Relaxed structures from a DFT study of SiH(NMe2)3 adsorbed on bare Cu(111)

They can include metastable forms and reference structures, such as a clean host or a free molecule. Learned potentials proposed many of the starting structures, and made any amorphous part.

A slab (C6Cu64H19N3Si), relaxed in r2SCAN+rVV10 with the first 32 atoms held:
93
Lattice="10.07 0 0 -5.035 8.7209 0 0 0 27" pbc="T T F"
Cu 0 1.454 5
Cu 2.518 1.454 5
Cu 5.035 1.454 5
Cu 7.553 1.454 5
Cu -1.259 3.634 5
Cu 1.259 3.634 5
Cu 3.776 3.634 5
Cu 6.294 3.634 5
Cu -2.518 5.814 5
Cu 0 5.814 5
Cu 2.518 5.814 5
Cu 5.035 5.814 5
Cu -3.776 7.994 5
Cu -1.259 7.994 5
Cu 1.259 7.994 5
Cu 3.776 7.994 5
Cu 1.259 0.727 7.056
Cu 3.776 0.727 7.056
Cu 6.294 0.727 7.056
Cu 8.811 0.727 7.056
Cu 0 2.907 7.056
Cu 2.518 2.907 7.056
Cu 5.035 2.907 7.056
Cu 7.553 2.907 7.056
Cu -1.259 5.087 7.056
Cu 1.259 5.087 7.056
Cu 3.776 5.087 7.056
Cu 6.294 5.087 7.056
Cu -2.518 7.267 7.056
Cu 0 7.267 7.056
Cu 2.518 7.267 7.056
Cu 5.035 7.267 7.056
Cu 2.48 0.023 9.093
Cu 4.998 0.022 9.096
Cu 7.518 0.022 9.091
Cu 10.035 0.023 9.088
Cu 1.221 2.202 9.09
Cu 3.74 2.201 9.096
Cu 6.258 2.204 9.1
Cu 8.775 2.202 9.096
Cu -0.037 4.394 9.116
Cu 2.482 4.382 9.094
Cu 4.999 4.383 9.097
Cu 7.516 4.383 9.098
Cu -1.284 6.557 9.117
Cu 1.214 6.559 9.111
Cu 3.743 6.564 9.092
Cu 6.259 6.564 9.09
Cu -0.042 1.477 11.123
Cu 2.47 1.486 11.128
Cu 4.99 1.488 11.133
Cu 7.505 1.479 11.134
Cu 1.224 3.647 11.116
Cu -1.316 3.652 11.119
Cu 3.735 3.658 11.131
Cu 6.244 3.661 11.137
Cu -2.577 5.841 11.122
Cu 2.493 5.838 11.108
Cu 4.997 5.843 11.127
Cu -3.827 8.022 11.122
Cu -1.31 8.04 11.115
Cu 1.222 8.04 11.114
Cu 3.735 8.028 11.12
Cu -0.04 5.843 11.21
H 0.135 5.885 12.899
H 3.912 0.133 13.546
H -1.841 3.355 13.576
H 3.323 5.431 13.597
H 2.551 7.008 13.82
H -0.098 3.231 13.867
H -2.088 7.401 13.855
C -1.056 3.448 14.349
C 2.839 6.09 14.34
C -1.425 8.132 14.327
Si 0.122 5.897 14.47
H 6.108 0.386 14.737
H 6.934 5.122 14.838
H 2.42 3.464 14.884
N -0.278 7.487 14.933
N -1.052 4.763 14.957
N 1.692 5.452 14.955
H -1.24 2.669 15.1
H 3.594 6.352 15.092
H -2.009 8.683 15.076
C 0.665 8.431 15.503
C 2.022 4.196 15.602
C -2.318 5.107 15.574
H 1.488 7.901 15.981
H 1.14 3.774 16.081
H -2.254 6.084 16.05
H 5.202 0.326 16.261
H 7.496 4.366 16.341
H 2.787 4.359 16.371

A slab (C6Cu64H19N3Si), relaxed in r2SCAN+rVV10 with the first 32 atoms held:
93
Lattice="10.07 0 0 -5.035 8.7209 0 0 0 27" pbc="T T F"
Cu 0 1.454 5
Cu 2.518 1.454 5
Cu 5.035 1.454 5
Cu 7.553 1.454 5
Cu -1.259 3.634 5
Cu 1.259 3.634 5
Cu 3.776 3.634 5
Cu 6.294 3.634 5
Cu -2.518 5.814 5
Cu 0 5.814 5
Cu 2.518 5.814 5
Cu 5.035 5.814 5
Cu -3.776 7.994 5
Cu -1.259 7.994 5
Cu 1.259 7.994 5
Cu 3.776 7.994 5
Cu 1.259 0.727 7.056
Cu 3.776 0.727 7.056
Cu 6.294 0.727 7.056
Cu 8.811 0.727 7.056
Cu 0 2.907 7.056
Cu 2.518 2.907 7.056
Cu 5.035 2.907 7.056
Cu 7.553 2.907 7.056
Cu -1.259 5.087 7.056
Cu 1.259 5.087 7.056
Cu 3.776 5.087 7.056
Cu 6.294 5.087 7.056
Cu -2.518 7.267 7.056
Cu 0 7.267 7.056
Cu 2.518 7.267 7.056
Cu 5.035 7.267 7.056
Cu 2.472 0.017 9.072
Cu 4.995 0.02 9.076
Cu 7.521 0.022 9.084
Cu 10.034 0.019 9.084
Cu 1.217 2.217 9.106
Cu 3.738 2.199 9.077
Cu 6.26 2.204 9.091
Cu 8.776 2.202 9.086
Cu 2.468 4.384 9.127
Cu 5.002 4.386 9.084
Cu 7.517 4.384 9.085
Cu -1.279 6.548 9.12
Cu 1.21 6.548 9.14
Cu 3.727 6.556 9.107
Cu 6.255 6.564 9.082
Cu -0.024 4.397 9.16
Cu -0.059 1.464 11.105
Cu 2.476 1.461 11.089
Cu 4.991 1.486 11.109
Cu 7.503 1.485 11.132
Cu -1.332 3.645 11.1
Cu 3.76 3.647 11.083
Cu 6.247 3.659 11.129
Cu -2.595 5.84 11.103
Cu 4.996 5.841 11.122
Cu -3.829 8.02 11.125
Cu -1.326 8.044 11.084
Cu 3.731 8.031 11.12
Cu 1.217 8.061 11.076
Cu 1.217 3.626 11.222
Cu 2.483 5.844 11.174
Cu -0.082 5.859 11.296
H 2.511 5.849 12.995
N -0.055 6.03 13.541
H -0.757 8.021 13.55
H 2.84 1.949 13.616
H 1.003 7.883 13.586
H 0.567 1.612 13.74
N 1.436 3.51 13.745
H -1.569 4.548 13.691
H -0.599 2.917 13.766
H 3.56 3.555 13.757
Si 1.483 5.236 13.916
H -2.115 6.201 13.882
C 0.074 7.443 13.966
C 2.737 2.924 14.105
C -1.304 5.508 14.126
C 0.364 2.604 14.159
H 3.347 7.186 14.658
H 0.063 7.527 15.062
H 2.829 2.792 15.193
H -1.237 5.421 15.22
H 0.302 2.506 15.253
N 2.12 5.676 15.445
C 3.001 6.813 15.625
H 3.884 6.527 16.21
H 2.503 7.641 16.15
H 1.044 4.216 16.497
C 1.68 5.082 16.689
H 2.536 4.744 17.288
H 1.106 5.791 17.303

A slab (C6Cu64H19N3Si), relaxed in r2SCAN+rVV10 with the first 32 atoms held:
93
Lattice="10.07 0 0 -5.035 8.7209 0 0 0 27" pbc="T T F"
Cu 0 1.454 5
Cu 2.518 1.454 5
Cu 5.035 1.454 5
Cu 7.553 1.454 5
Cu -1.259 3.634 5
Cu 1.259 3.634 5
Cu 3.776 3.634 5
Cu 6.294 3.634 5
Cu -2.518 5.814 5
Cu 0 5.814 5
Cu 2.518 5.814 5
Cu 5.035 5.814 5
Cu -3.776 7.994 5
Cu -1.259 7.994 5
Cu 1.259 7.994 5
Cu 3.776 7.994 5
Cu 1.259 0.727 7.056
Cu 3.776 0.727 7.056
Cu 6.294 0.727 7.056
Cu 8.811 0.727 7.056
Cu 0 2.907 7.056
Cu 2.518 2.907 7.056
Cu 5.035 2.907 7.056
Cu 7.553 2.907 7.056
Cu -1.259 5.087 7.056
Cu 1.259 5.087 7.056
Cu 3.776 5.087 7.056
Cu 6.294 5.087 7.056
Cu -2.518 7.267 7.056
Cu 0 7.267 7.056
Cu 2.518 7.267 7.056
Cu 5.035 7.267 7.056
Cu 2.479 0.02 9.096
Cu 4.999 0.022 9.099
Cu 7.516 0.018 9.094
Cu 10.03 0.02 9.091
Cu 1.221 2.201 9.095
Cu 3.738 2.204 9.097
Cu 6.256 2.203 9.096
Cu 8.773 2.213 9.112
Cu -0.049 4.378 9.112
Cu 2.481 4.384 9.093
Cu 4.997 4.385 9.091
Cu 7.524 4.376 9.112
Cu -1.296 6.561 9.097
Cu 1.224 6.561 9.092
Cu 3.738 6.563 9.095
Cu 6.253 6.562 9.093
Cu -0.042 1.464 11.116
Cu 2.474 1.476 11.128
Cu 4.981 1.48 11.13
Cu 7.498 1.466 11.109
Cu 1.227 3.662 11.11
Cu 3.732 3.664 11.128
Cu 6.228 3.663 11.116
Cu 2.473 5.843 11.132
Cu 4.983 5.843 11.13
Cu -2.574 5.856 11.11
Cu -0.038 5.854 11.117
Cu -3.828 8.024 11.128
Cu -1.306 8.027 11.13
Cu 1.211 8.018 11.132
Cu 3.729 8.018 11.133
Cu -1.307 3.661 11.207
H -1.355 3.671 12.9
H 1.601 2.248 13.617
H 5.984 1.865 13.676
H -1.547 6.947 13.659
H 7.636 1.243 13.8
H 1.318 3.983 13.824
H -2.904 5.823 13.82
C 1.315 3.022 14.35
C 6.828 1.716 14.369
C -2.081 6.293 14.369
Si -1.333 3.67 14.468
H 0.103 0.637 14.826
N 0.019 2.75 14.937
N -1.202 5.297 14.947
H 0.586 6.43 14.892
N 7.267 2.966 14.956
H 5.391 3.946 14.95
H 6.505 1.007 15.143
H 2.098 3.059 15.119
H -2.52 6.933 15.147
C -0.06 1.442 15.559
C 6.206 3.679 15.64
C -0.042 5.87 15.601
H 9.034 1.303 16.023
H 6.594 4.59 16.094
H 0.559 5.086 16.059
H 0.707 1.347 16.336
H 5.78 3.054 16.435
H -0.358 6.565 16.389

A slab (C6Cu64H19N3Si), relaxed in r2SCAN+rVV10 with the first 32 atoms held:
93
Lattice="10.07 0 0 -5.035 8.7209 0 0 0 27" pbc="T T F"
Cu 0 1.454 5
Cu 2.518 1.454 5
Cu 5.035 1.454 5
Cu 7.553 1.454 5
Cu -1.259 3.634 5
Cu 1.259 3.634 5
Cu 3.776 3.634 5
Cu 6.294 3.634 5
Cu -2.518 5.814 5
Cu 0 5.814 5
Cu 2.518 5.814 5
Cu 5.035 5.814 5
Cu -3.776 7.994 5
Cu -1.259 7.994 5
Cu 1.259 7.994 5
Cu 3.776 7.994 5
Cu 1.259 0.727 7.056
Cu 3.776 0.727 7.056
Cu 6.294 0.727 7.056
Cu 8.811 0.727 7.056
Cu 0 2.907 7.056
Cu 2.518 2.907 7.056
Cu 5.035 2.907 7.056
Cu 7.553 2.907 7.056
Cu -1.259 5.087 7.056
Cu 1.259 5.087 7.056
Cu 3.776 5.087 7.056
Cu 6.294 5.087 7.056
Cu -2.518 7.267 7.056
Cu 0 7.267 7.056
Cu 2.518 7.267 7.056
Cu 5.035 7.267 7.056
Cu 2.478 0.021 9.091
Cu 4.998 0.023 9.095
Cu 7.518 0.024 9.093
Cu 10.032 0.022 9.093
Cu 1.221 2.201 9.093
Cu 3.738 2.203 9.097
Cu 6.255 2.202 9.098
Cu 8.776 2.201 9.093
Cu -0.04 4.394 9.114
Cu 2.481 4.382 9.094
Cu 4.998 4.383 9.096
Cu 7.514 4.383 9.095
Cu -1.287 6.559 9.113
Cu 1.211 6.558 9.115
Cu 3.738 6.565 9.092
Cu 6.254 6.564 9.093
Cu -0.049 1.478 11.126
Cu 2.473 1.479 11.13
Cu 4.986 1.488 11.134
Cu 7.506 1.487 11.13
Cu -1.319 3.651 11.117
Cu 1.223 3.651 11.111
Cu 3.733 3.66 11.133
Cu 6.241 3.66 11.135
Cu -2.583 5.838 11.11
Cu 2.486 5.838 11.119
Cu 4.983 5.841 11.13
Cu -3.826 8.027 11.124
Cu -1.311 8.042 11.117
Cu 1.217 8.039 11.109
Cu 3.734 8.023 11.127
Cu -0.047 5.844 11.207
H -0.133 5.862 12.898
H 2.451 7.946 13.583
H 0.311 2.642 13.65
H -3.1 7.194 13.691
H 1.613 3.834 13.779
H -2.703 5.474 13.812
H 0.769 8.43 13.849
C 0.832 3.319 14.348
C 1.65 8.004 14.339
C -2.753 6.408 14.381
Si -0.075 5.893 14.464
H 3.288 5.864 14.704
H 8.27 3.031 14.932
N 1.354 6.704 14.906
H 3.345 0.117 14.978
N -0.08 4.264 14.96
N -1.466 6.734 14.963
H 1.327 2.699 15.107
H 1.977 8.707 15.117
H -3.518 6.283 15.16
C 2.522 6.054 15.471
C -1.195 3.625 15.632
C -1.46 8.006 15.659
H 2.243 5.108 15.932
H -1.833 4.374 16.099
H -0.486 8.183 16.113
H 2.97 6.693 16.241
H -0.828 2.95 16.414
H -2.215 8.005 16.454

The free adsorbate (C6H19N3Si), relaxed in r2SCAN+rVV10:
29
C6H19N3Si
Si 0.001 -0.01 -0.757
H 0.006 -0.031 -2.246
C 2.752 -0.002 -0.761
N 1.533 -0.559 -0.217
C 1.732 -1.357 0.969
H 3.24 0.694 -0.062
H 2.541 0.544 -1.682
H 3.475 -0.794 -0.996
H 0.779 -1.758 1.316
H 2.176 -0.777 1.793
H 2.405 -2.201 0.767
C -1.366 -2.396 -0.738
N -1.248 -1.052 -0.218
C -2.06 -0.804 0.951
H -0.771 -2.504 -1.647
H -2.408 -2.632 -0.986
H -1.018 -3.153 -0.019
H -3.123 -0.966 0.732
H -1.934 0.227 1.282
H -1.795 -1.466 1.79
C -1.39 2.362 -0.789
N -0.286 1.601 -0.248
C 0.329 2.205 0.911
H -1.776 1.88 -1.689
H -1.073 3.378 -1.059
H -2.222 2.454 -0.075
H -0.38 2.322 1.745
H 1.16 1.591 1.258
H 0.719 3.204 0.674

A slab (C6Cu64H19N3Si), relaxed in rev-vdW-DF2 with the first 32 atoms held:
93
Lattice="10.204 0 0 -5.102 8.8369 0 0 0 27.3591" pbc="T T F"
Cu 0 1.473 5.066
Cu 2.551 1.473 5.066
Cu 5.102 1.473 5.066
Cu 7.653 1.473 5.066
Cu -1.276 3.682 5.066
Cu 1.276 3.682 5.066
Cu 3.826 3.682 5.066
Cu 6.378 3.682 5.066
Cu -2.551 5.891 5.066
Cu 0 5.891 5.066
Cu 2.551 5.891 5.066
Cu 5.102 5.891 5.066
Cu -3.826 8.1 5.066
Cu -1.276 8.1 5.066
Cu 1.276 8.1 5.066
Cu 3.826 8.1 5.066
Cu 1.276 0.737 7.15
Cu 3.826 0.737 7.15
Cu 6.378 0.737 7.15
Cu 8.928 0.737 7.15
Cu 0 2.946 7.15
Cu 2.551 2.946 7.15
Cu 5.102 2.946 7.15
Cu 7.653 2.946 7.15
Cu -1.276 5.155 7.15
Cu 1.276 5.155 7.15
Cu 3.826 5.155 7.15
Cu 6.378 5.155 7.15
Cu -2.551 7.364 7.15
Cu 0 7.364 7.15
Cu 2.552 7.364 7.15
Cu 5.102 7.364 7.15
Cu 2.514 0.02 9.21
Cu 5.068 0.02 9.213
Cu 7.62 0.018 9.21
Cu 10.169 0.019 9.21
Cu 1.239 2.227 9.209
Cu 3.792 2.227 9.215
Cu 6.343 2.23 9.217
Cu 8.894 2.225 9.211
Cu -0.035 4.45 9.231
Cu 2.517 4.436 9.212
Cu 5.066 4.439 9.216
Cu 7.617 4.438 9.213
Cu -1.3 6.64 9.233
Cu 1.228 6.643 9.232
Cu 3.794 6.649 9.21
Cu 6.343 6.649 9.209
Cu -0.04 1.492 11.274
Cu 2.506 1.5 11.277
Cu 5.059 1.501 11.282
Cu 7.608 1.492 11.279
Cu -1.329 3.693 11.251
Cu 1.241 3.691 11.264
Cu 3.787 3.702 11.28
Cu 6.33 3.705 11.283
Cu -2.611 5.913 11.265
Cu 2.524 5.912 11.252
Cu 5.063 5.916 11.277
Cu -3.874 8.124 11.272
Cu -1.322 8.14 11.255
Cu 1.239 8.137 11.266
Cu 3.786 8.127 11.276
Cu -0.043 5.912 11.366
H -0.051 5.864 13.117
H 4.037 0.121 13.82
H 7.928 3.42 13.86
H 3.145 5.086 13.894
H -0.515 3.214 14.049
H 2.455 6.726 13.997
H -2.148 7.56 14.054
C -1.438 3.483 14.587
C 2.673 5.819 14.583
C -1.441 8.229 14.571
Si -0.07 5.858 14.695
H 6.214 0.178 15.119
N -1.334 4.807 15.177
N 1.466 5.287 15.193
H 6.796 5.284 15.167
N -0.359 7.476 15.183
H 2.076 3.25 15.281
H -2.009 8.799 15.331
H 8.591 2.715 15.365
H 3.423 6.086 15.352
C 0.631 8.318 15.835
C 1.686 4.056 15.935
C -2.544 5.232 15.861
H -2.398 6.219 16.318
H 1.408 7.7 16.302
H 0.749 3.716 16.393
H 5.255 0.091 16.624
H 2.425 4.221 16.74
H 7.402 4.515 16.661

A slab (C6Cu64H19N3Si), relaxed in vdW-DF2 with the first 32 atoms held:
93
Lattice="10.6168 0 0 -5.3084 9.1944 0 0 0 28.4661" pbc="T T F"
Cu 0 1.533 5.271
Cu 2.655 1.533 5.271
Cu 5.308 1.533 5.271
Cu 7.963 1.533 5.271
Cu -1.327 3.831 5.271
Cu 1.327 3.831 5.271
Cu 3.981 3.831 5.271
Cu 6.636 3.831 5.271
Cu -2.655 6.13 5.271
Cu 0 6.13 5.271
Cu 2.655 6.13 5.271
Cu 5.308 6.13 5.271
Cu -3.981 8.428 5.271
Cu -1.327 8.428 5.271
Cu 1.327 8.428 5.271
Cu 3.981 8.428 5.271
Cu 1.327 0.766 7.439
Cu 3.981 0.766 7.439
Cu 6.636 0.766 7.439
Cu 9.289 0.766 7.439
Cu 0 3.065 7.439
Cu 2.655 3.065 7.439
Cu 5.308 3.065 7.439
Cu 7.963 3.065 7.439
Cu -1.327 5.363 7.439
Cu 1.327 5.363 7.439
Cu 3.981 5.363 7.439
Cu 6.636 5.363 7.439
Cu -2.655 7.662 7.439
Cu 0 7.662 7.439
Cu 2.655 7.662 7.439
Cu 5.308 7.662 7.439
Cu 2.627 0.014 9.579
Cu 5.286 0.015 9.581
Cu 7.944 0.014 9.58
Cu 10.595 0.014 9.587
Cu 1.302 2.309 9.579
Cu 3.957 2.311 9.585
Cu 6.614 2.314 9.587
Cu 9.269 2.308 9.58
Cu -0.022 4.627 9.608
Cu 2.633 4.609 9.58
Cu 5.285 4.613 9.586
Cu 7.938 4.611 9.582
Cu -1.337 6.901 9.608
Cu 1.29 6.904 9.607
Cu 3.963 6.914 9.578
Cu 6.613 6.914 9.58
Cu -0.021 1.543 11.747
Cu 2.631 1.546 11.745
Cu 7.941 1.546 11.744
Cu 5.287 1.552 11.742
Cu -1.355 3.83 11.71
Cu 1.315 3.826 11.717
Cu 3.964 3.84 11.739
Cu 6.609 3.845 11.744
Cu -2.693 6.144 11.724
Cu 2.655 6.146 11.703
Cu 5.29 6.145 11.744
Cu -4.005 8.443 11.747
Cu 3.963 8.444 11.747
Cu -1.359 8.457 11.71
Cu 1.316 8.46 11.718
Cu -0.017 6.143 11.851
H 0.04 6.146 13.804
H 2.711 6.087 14.542
H -1.334 8.474 14.623
H 5.366 0.37 14.702
H -1.238 3.748 14.68
H 2.992 4.35 14.737
H 7.726 4.384 14.689
C -1.993 4.229 15.306
C 2.683 5.265 15.262
Si 0.034 6.139 15.342
C -0.56 8.868 15.287
N 1.338 5.125 15.84
N -1.488 5.499 15.852
N 0.247 7.777 15.853
H 3.43 5.477 16.041
H -3.365 6.496 16.026
H 4.25 0.249 16.079
H 8.361 3.531 16.113
H 2.051 8.883 16.108
H 1.449 3.046 16.284
C -2.492 6.228 16.639
C 1.359 8.255 16.687
C 1.228 4.001 16.78
H -2.062 7.139 17.051
H 1.914 7.413 17.098
H 0.222 3.953 17.195
H -2.848 5.609 17.473
H 0.982 8.858 17.523
H 1.938 4.117 17.61
